Relaxed point defects in Co8Ga (I4/mmm)

Each is one defect in a periodic cell, named by the atoms that it adds and removes. Nearby atoms may have rearranged, and its site needn't be the most stable one. Unless it was free, the lattice is the bulk crystal's, which may come from another functional.

One interstitial H atom (Co40Ga5H, net moment 69.5 μB), relaxed in r2SCAN with the lattice free:
46
Lattice="0 -7.5335 0 -3.7696 3.7667 8.8385 -15.0783 15.0669 17.6771" pbc="T T T"
Co -1.202 -3.782 1.772
Co -1.29 -1.309 1.775
Co -1.286 1.283 1.773
Co -2.466 -2.481 3.537
Co -2.548 -0.011 3.537
Co -2.461 2.456 3.539
Co -3.757 -1.221 5.311
Co -3.757 1.196 5.311
Ga -3.757 3.753 5.311
Co -5.048 -2.481 7.084
Co -4.966 -0.011 7.085
Co -5.054 2.456 7.083
Co -6.225 -1.309 8.847
Co -6.229 1.283 8.849
Co -6.313 3.752 8.85
Co -7.527 2.542 10.61
Co -7.527 4.965 10.609
Ga -7.527 7.516 10.607
Co -8.818 1.286 12.376
Co -8.736 3.756 12.375
Co -8.823 6.222 12.378
Co -9.961 2.488 14.149
Co -9.997 5.048 14.149
Co -10.065 7.501 14.149
H -11.296 8.824 14.149
Ga -11.296 3.756 15.922
Co -11.296 6.308 15.921
Co -11.296 8.73 15.957
Co -12.511 7.519 17.688
Co -12.598 9.991 17.686
Co -15.066 10.075 17.689
Co -15.066 12.499 17.69
Co -12.595 12.583 17.687
Ga -15.066 15.049 17.692
Co -13.852 11.285 19.449
Co -13.764 6.225 19.452
Co -13.768 8.817 19.45
Ga -15.066 7.522 21.215
Co -15.066 10.075 21.217
Co -15.066 12.497 21.18
Co -16.298 11.267 22.988
Co -16.402 13.788 22.988
Co -16.365 16.348 22.988
Co -17.545 12.586 24.761
Co -17.627 15.056 24.762
Co -17.539 17.523 24.76

One interstitial He atom (Co64Ga8He, net moment 112.9 μB), relaxed in r2SCAN with the lattice free:
73
Lattice="0 -7.5377 7.0826 7.5527 0.0121 7.0953 0 7.5619 7.1081" pbc="T T T"
Co 0.005 2.571 3.542
Co 2.562 0.012 3.554
Co 1.172 -3.785 5.335
Co 3.776 -1.206 5.318
Co 3.776 1.217 5.316
Co 1.28 1.296 5.302
Co 1.231 3.783 5.345
Co 1.244 -1.254 5.38
Co 2.435 2.428 7.046
Ga 0.016 -7.518 7.102
Co 2.472 -2.472 7.068
Co 2.561 -0.003 7.083
Co 4.992 -0.003 7.083
Co 0.002 2.57 7.115
Co 0.012 5 7.116
Co 2.487 5.086 7.138
Ga 3.776 3.542 8.7
Ga 3.776 -3.752 8.849
Co 1.315 -6.229 8.862
Co 1.22 -3.762 8.85
Co 1.317 -1.29 8.853
Co 6.236 -1.29 8.853
Co 3.776 -1.228 8.854
Co 3.776 1.14 8.867
Co 1.304 1.314 8.879
Co 6.248 1.314 8.879
Co 1.23 3.795 8.874
Co 1.297 6.263 8.875
He 3.776 5.201 9.963
Co 2.477 -5.046 10.642
Co 5.076 -5.046 10.642
Co 0.082 -2.552 10.626
Co 7.471 -2.552 10.626
Co 2.501 -2.46 10.646
Co 5.052 -2.46 10.646
Ga 0.004 0.006 10.63
Co 2.561 0.007 10.648
Co 4.992 0.007 10.648
Ga 7.548 0.006 10.63
Co 2.489 2.508 10.626
Co 5.064 2.508 10.626
Co 2.209 5.102 10.805
Co 5.344 5.102 10.805
Co 6.272 -6.242 12.385
Ga 3.776 -3.755 12.43
Co 6.322 -3.755 12.427
Co 1.313 -1.283 12.432
Co 6.24 -1.283 12.432
Co 3.776 -1.196 12.427
Co 3.776 1.245 12.394
Co 1.296 1.328 12.395
Co 6.256 1.328 12.395
Ga 3.776 3.794 12.394
Co 6.381 3.777 12.443
Co 6.308 6.308 12.488
Co 5.118 -5.11 14.128
Co 2.553 0.055 14.149
Co 4.999 0.055 14.149
Co 7.551 -4.968 14.198
Co 5.066 -2.452 14.221
Co 7.54 -2.538 14.199
Ga 7.537 0.044 14.211
Co 2.475 2.509 14.172
Co 5.077 2.509 14.172
Co 5.081 5.09 14.176
Co 3.776 -0.993 15.828
Co 6.323 -3.742 15.957
Co 6.256 -1.274 15.958
Co 3.776 1.3 15.958
Co 6.238 1.333 15.97
Co 6.332 3.799 15.958
Co 4.99 0.036 17.745
Co 7.548 2.595 17.733

One interstitial F atom (Co64FGa8, net moment 113.1 μB), relaxed in r2SCAN with the lattice free:
73
Lattice="0.0018 -7.5694 7.1151 7.5595 0 7.117 -7.556 0 7.1133" pbc="T T T"
Co 0.004 -2.552 3.534
Co -2.555 -0.002 3.534
Ga 0.004 -0.002 3.523
Co 2.559 -0.002 3.547
Co 1.21 -3.773 5.343
Co -1.207 -3.678 5.349
Co -1.292 -1.272 5.317
Co 1.286 -1.301 5.318
Co -3.75 -1.224 5.321
Co 3.761 -1.219 5.318
F 6.292 -0.002 6.162
Co -2.476 -5.072 7.121
Co 0.002 -4.986 7.113
Co -2.467 -2.459 7.126
Co 0.006 -2.546 7.131
Co 2.476 -2.461 7.104
Co -4.899 -0.002 7.088
Co -2.532 -0.002 7.126
Ga -0.02 -0.002 7.133
Co 2.473 -0.002 7.121
Ga -7.27 -0.002 7.289
Co 4.733 -0.002 7.299
Co -1.305 -6.26 8.874
Co 1.35 -6.215 8.931
Ga -3.801 -3.802 8.856
Co -1.211 -3.794 8.875
Co 1.225 -3.784 8.871
Ga 3.757 -3.771 8.858
Co -6.208 -1.358 8.929
Co -1.295 -1.307 8.927
Co 1.294 -1.308 8.917
Co 6.253 -1.313 8.876
Co -3.772 -1.218 8.892
Co 3.738 -1.239 8.955
Co -2.471 -5.1 10.65
Co 0.006 -5.021 10.65
Co 5.024 -5.018 10.59
Co -2.534 -2.555 10.588
Co 0.035 -2.626 10.637
Co -5.079 -5.073 10.689
Co 2.488 -5.076 10.685
Co -5.069 -2.497 10.683
Co 2.479 -2.5 10.691
Co 5.086 -2.473 10.652
Co -2.573 -0.002 10.658
Ga 0.025 -0.002 10.692
Co 2.559 -0.002 10.704
Co 6.252 -5.946 12.241
Co -1.305 -1.627 12.239
Co 3.763 -6.354 12.433
Co -6.234 -6.254 12.448
Co -3.748 -6.35 12.436
Co -1.29 -6.301 12.432
Co 1.288 -6.273 12.433
Co 1.324 -1.319 12.45
Co -1.205 -3.895 12.464
Ga -3.764 -3.786 12.462
Co 1.212 -3.801 12.458
Ga 3.794 -3.787 12.464
Co -5.074 -5.091 14.211
Co -2.465 -5.114 14.241
Co 2.477 -5.113 14.219
Co 0.008 -5.027 14.246
Co 0.003 -2.587 14.228
Co -2.474 -2.501 14.236
Co 2.484 -2.482 14.213
Co -3.77 -6.355 16.007
Co -1.293 -6.266 16.043
Co 1.296 -6.265 16.033
Co -1.209 -3.779 15.99
Co 1.227 -3.789 15.986
Co 3.74 -6.334 16.07
Co 0.037 -4.947 17.752

One interstitial Cl atom (ClCo64Ga8, net moment 112.4 μB), relaxed in r2SCAN with the lattice free:
73
Lattice="0.0221 -7.5798 7.1461 7.5798 -0.0221 7.1461 -0.0221 7.5798 7.1461" pbc="T T T"
Ga 0.068 -0.075 3.584
Co 2.6 -0.011 3.572
Co 0.002 2.557 3.552
Co 1.239 -3.8 5.327
Co 3.792 -1.247 5.327
Co 3.765 1.222 5.334
Co 1.288 1.277 5.332
Co 1.174 3.75 5.338
Co 1.314 -1.321 5.378
Co 0.222 -4.948 7.136
Co 2.498 -2.505 7.136
Co 4.941 -0.229 7.136
Co 2.552 -0.013 7.136
Co 2.293 2.437 7.136
Co 0.006 4.924 7.136
Co 1.364 -6.318 8.904
Co 1.239 -3.8 8.945
Ga 3.802 -3.809 8.936
Co 6.31 -1.371 8.904
Co 1.314 -1.321 8.895
Co 3.792 -1.247 8.945
Co 3.765 1.222 8.938
Co 1.288 1.277 8.941
Co 1.174 3.75 8.934
Co 1.343 6.207 8.938
Co 6.382 1.168 9.135
Ga 3.68 3.87 9.123
Co 2.48 -5.136 10.682
Co 5.103 -5.11 10.707
Co 7.583 -2.63 10.718
Co 2.462 -2.47 10.659
Co 5.128 -2.487 10.682
Ga 0.068 -0.075 10.689
Co 2.6 -0.011 10.7
Co 5.015 -0.031 10.698
Co 2.458 2.444 10.736
Co 5.081 2.47 10.712
Co 0.002 2.557 10.721
Co 5.106 5.093 10.736
Co 2.44 5.11 10.759
Co 6.404 -6.411 12.284
Ga 3.702 -3.71 12.296
Co 6.35 -3.795 12.48
Co 1.365 -1.373 12.481
Co 6.296 -1.317 12.478
Co 3.822 -1.203 12.484
Co 3.812 1.205 12.481
Co 1.342 1.262 12.514
Co 6.28 1.27 12.463
Co 6.346 3.738 12.481
Ga 3.779 3.771 12.483
Co 6.288 6.209 12.514
Cl 5.873 -5.88 14.282
Co 4.458 -4.466 14.282
Co 7.585 -2.582 14.282
Co 2.531 -2.538 14.282
Co 5.135 -2.323 14.282
Ga 0.173 -0.181 14.282
Co 2.649 -0.036 14.282
Ga 7.577 -0.027 14.282
Co 5.044 0.05 14.282
Co 2.556 2.462 14.282
Co 5.085 2.465 14.282
Co 7.5 2.506 14.282
Co 5.088 4.994 14.282
Co 6.35 -3.795 16.084
Co 6.296 -1.317 16.087
Co 3.822 -1.203 16.08
Co 3.812 1.205 16.083
Co 6.28 1.27 16.102
Co 6.346 3.738 16.083
Co 7.583 -2.63 17.846
Co 5.015 -0.031 17.867

One interstitial B atom (BCo64Ga8, net moment 111.3 μB), relaxed in r2SCAN with the lattice free:
73
Lattice="0 -7.5463 7.0926 7.5369 0 7.0926 -7.5369 0 7.0926" pbc="T T T"
Co 0.004 -2.557 3.541
Co -2.556 -0.002 3.525
Ga -0.003 -0.002 3.531
Co 2.561 -0.002 3.533
Co 1.211 -3.762 5.314
Co -1.208 -3.747 5.314
Co -1.301 -1.29 5.314
Co 1.276 -1.298 5.314
Co 3.699 -1.331 5.314
Co -3.757 -1.21 5.314
B 5.036 -0.002 5.314
Co -2.465 -5.058 7.093
Co 0.006 -4.971 7.096
Co 0.004 -2.557 7.088
Co -2.469 -2.475 7.092
Co 2.457 -2.484 7.1
Co -4.982 -0.002 7.084
Co -2.556 -0.002 7.103
Ga -0.003 -0.002 7.098
Co 2.561 -0.002 7.096
Co 5 -0.002 7.222
Co -3.777 -1.226 8.844
Co 1.297 -6.251 8.855
Co -1.288 -6.232 8.867
Ga -3.773 -3.775 8.86
Co -1.213 -3.775 8.86
Co 1.212 -3.775 8.86
Ga 3.764 -3.775 8.86
Co -6.24 -1.299 8.855
Co -1.288 -1.318 8.854
Co 1.297 -1.299 8.866
Co 6.249 -1.318 8.867
Co 3.76 -1.226 8.877
Co -2.537 -0.002 10.499
Co -5.067 -5.073 10.635
Co -2.469 -5.075 10.629
Co 2.457 -5.066 10.621
Co 5.072 -5.058 10.628
Co 0.004 -4.993 10.633
Co 0.006 -2.579 10.625
Co -5.08 -2.484 10.621
Co -2.465 -2.492 10.628
Co 2.47 -2.477 10.635
Co 5.068 -2.475 10.629
Ga -0.001 -0.002 10.638
Co 2.555 -0.002 10.637
Co -3.757 -6.34 12.407
Co -1.301 -6.26 12.407
Co 1.276 -6.252 12.407
Co -6.226 -6.242 12.407
Co 3.699 -6.219 12.407
Co 6.34 -6.15 12.407
Ga -3.772 -3.806 12.407
Co -1.208 -3.803 12.407
Co 1.211 -3.788 12.407
Ga 3.765 -3.744 12.407
Co -1.197 -1.4 12.407
Co 1.311 -1.308 12.407
Co -5.067 -5.073 14.179
Co -2.469 -5.075 14.184
Co 2.457 -5.066 14.193
Co 0.004 -4.993 14.18
Co 0.006 -2.579 14.189
Co -2.465 -2.492 14.185
Co 2.47 -2.477 14.179
Ga -0.001 -0.002 14.176
Co -3.777 -6.324 15.937
Co -1.288 -6.232 15.946
Co 1.297 -6.251 15.958
Co 3.76 -6.324 15.97
Co -1.213 -3.775 15.953
Co 1.212 -3.775 15.953
Co 0.006 -4.971 17.717

One interstitial N atom (Co64Ga8N, net moment 111.7 μB), relaxed in r2SCAN with the lattice free:
73
Lattice="0 -7.5402 7.097 7.5371 0 7.097 -7.5371 0 7.097" pbc="T T T"
Co 0.008 -2.576 3.528
Co -2.543 -0.014 3.538
Ga 0.008 -0.009 3.528
Co 2.559 -0.014 3.517
Co 3.776 -1.242 5.208
Co -1.208 -3.787 5.302
Co 1.209 -3.792 5.301
Co -1.292 -1.318 5.3
Co 1.274 -1.317 5.286
Co -3.761 -1.231 5.292
Co -0.001 -4.996 7.076
Co -0.006 -2.578 7.076
Co 2.426 -2.563 7.076
Co -2.468 -2.484 7.076
N 3.776 -1.251 7.076
Co -4.968 -0.024 7.076
Co -2.553 -0.024 7.076
Ga -0.011 -0.009 7.076
Co 1.305 -6.26 8.85
Co -1.281 -6.245 8.86
Ga -3.761 -3.782 8.856
Co -1.208 -3.787 8.851
Co 1.209 -3.792 8.852
Ga 3.776 -3.815 8.866
Co -6.229 -1.318 8.853
Co -1.292 -1.318 8.853
Co 1.274 -1.317 8.867
Co 6.278 -1.317 8.867
Co -3.761 -1.231 8.86
Co 3.776 -1.242 8.944
Co -5.061 -5.086 10.626
Co -2.46 -5.086 10.626
Co 2.476 -5.086 10.623
Co 5.077 -5.086 10.623
Co 0.008 -4.997 10.625
Co 0.008 -2.576 10.625
Co -5.067 -2.495 10.624
Co -2.455 -2.495 10.624
Co 2.47 -2.495 10.626
Co 5.082 -2.495 10.626
Co -2.543 -0.014 10.614
Ga 0.008 -0.009 10.625
Co 2.559 -0.014 10.635
Co -3.761 -6.352 12.4
Co -6.233 -6.26 12.4
Co -1.289 -6.26 12.4
Co 3.776 -6.324 12.377
Co 1.297 -6.245 12.39
Co 6.256 -6.245 12.39
Ga -3.761 -3.815 12.383
Co -1.193 -3.792 12.398
Co 1.224 -3.787 12.399
Ga 3.776 -3.782 12.394
Co -1.259 -1.317 12.383
Co 1.308 -1.318 12.397
Co 2.469 -7.497 14.173
Co 5.084 -7.497 14.173
Co -5.062 -5.095 14.173
Co -2.459 -5.095 14.173
Co 2.476 -5.071 14.173
Co 5.077 -5.071 14.173
Co 0.017 -4.996 14.173
Co -2.41 -2.563 14.173
Co 0.022 -2.578 14.173
Co 2.484 -2.484 14.173
Ga 0.027 -0.009 14.173
Co -3.761 -6.352 15.946
Co -1.289 -6.26 15.947
Co -1.193 -3.792 15.949
Co 1.224 -3.787 15.948
Co 3.776 -6.324 15.97
Co 1.297 -6.245 15.957
Co 0.008 -4.997 17.722
